Relaxed structures: Y2Ir3Ga

In Y2Ir3Ga, a fraction x of the Y atoms was replaced by Gd. Every composition used one cell of 12 atoms with 4 of these sites, and the atoms and the lattice relaxed.

GdY3Ir6Ga2 (R3m), spin-polarized, relaxed in r2SCAN:
{"group": "R3m", "cell": {"a": 5.555, "c": 24.092}, "sites": [["Ga", "3a", 0, 0, 0], ["Ga", "3a", 0, 0, 0.5], ["Gd", "3a", 0, 0, 0.1865], ["Ir", "9b", 0.0004, 0.5002, 0.2502], ["Ir", "9b", 0.1669, 0.3338, 0.0831], ["Y", "3a", 0, 0, 0.3132], ["Y", "3a", 0, 0, 0.6867], ["Y", "3a", 0, 0, 0.8135]]}

GdY3Ir6Ga2 (R3m), spin-polarized, relaxed in HSE06:
{"group": "R3m", "cell": {"a": 5.571, "c": 23.855}, "sites": [["Ga", "3a", 0, 0, 0.0001], ["Ga", "3a", 0, 0, 0.5001], ["Gd", "3a", 0, 0, 0.8137], ["Ir", "9b", 0.0003, 0.5002, 0.2503], ["Ir", "9b", 0.1669, 0.3338, 0.0831], ["Y", "3a", 0, 0, 0.186], ["Y", "3a", 0, 0, 0.3138], ["Y", "3a", 0, 0, 0.686]]}

GdYIr3Ga (R3m), spin-polarized, relaxed in r2SCAN:
{"group": "R3m", "cell": {"a": 5.561, "c": 12.053}, "sites": [["Ga", "3a", 0, 0, 0], ["Gd", "3a", 0, 0, 0.6268], ["Ir", "9b", 0, 0.5, 0.5], ["Y", "3a", 0, 0, 0.3733]]}

GdYIr3Ga (R3m), spin-polarized, relaxed in HSE06:
{"group": "R3m", "cell": {"a": 5.579, "c": 11.938}, "sites": [["Ga", "3a", 0, 0, 0.0003], ["Gd", "3a", 0, 0, 0.6273], ["Ir", "9b", 0.0002, 0.5001, 0.5001], ["Y", "3a", 0, 0, 0.3719]]}

Gd3YIr6Ga2 (R3m), spin-polarized, relaxed in r2SCAN:
{"group": "R3m", "cell": {"a": 5.566, "c": 24.132}, "sites": [["Ga", "3a", 0, 0, 0.5], ["Ga", "3a", 0, 0, 0], ["Gd", "3a", 0, 0, 0.3136], ["Gd", "3a", 0, 0, 0.6866], ["Gd", "3a", 0, 0, 0.8131], ["Ir", "9b", 0.0005, 0.5003, 0.7502], ["Ir", "9b", 0.167, 0.334, 0.5831], ["Y", "3a", 0, 0, 0.1868]]}

Gd3YIr6Ga2 (R3m), spin-polarized, relaxed in HSE06:
{"group": "R3m", "cell": {"a": 5.587, "c": 23.908}, "sites": [["Ga", "3a", 0, 0, 0.0001], ["Ga", "3a", 0, 0, 0.5001], ["Gd", "3a", 0, 0, 0.3138], ["Gd", "3a", 0, 0, 0.6861], ["Gd", "3a", 0, 0, 0.8137], ["Ir", "9b", 0.0003, 0.5002, 0.7503], ["Ir", "9b", 0.167, 0.3339, 0.5831], ["Y", "3a", 0, 0, 0.1861]]}

Gd2Ir3Ga (R-3m), spin-polarized, relaxed in PBEsol:
{"group": "R-3m", "cell": {"a": 5.517, "c": 12.034}, "sites": [["Ga", "3a", 0, 0, 0], ["Gd", "6c", 0, 0, 0.374], ["Ir", "9d", 0, 0.5, 0.5]]}

Gd2Ir3Ga (R-3m), spin-polarized, relaxed in r2SCAN:
{"group": "R-3m", "cell": {"a": 5.57, "c": 12.079}, "sites": [["Ga", "3a", 0, 0, 0], ["Gd", "6c", 0, 0, 0.3734], ["Ir", "9d", 0, 0.5, 0.5]]}

Gd2Ir3Ga (R-3m), spin-polarized, relaxed in HSE06:
{"group": "R-3m", "cell": {"a": 5.594, "c": 11.97}, "sites": [["Ga", "3a", 0, 0, 0], ["Gd", "6c", 0, 0, 0.3724], ["Ir", "9d", 0, 0.5, 0.5]]}
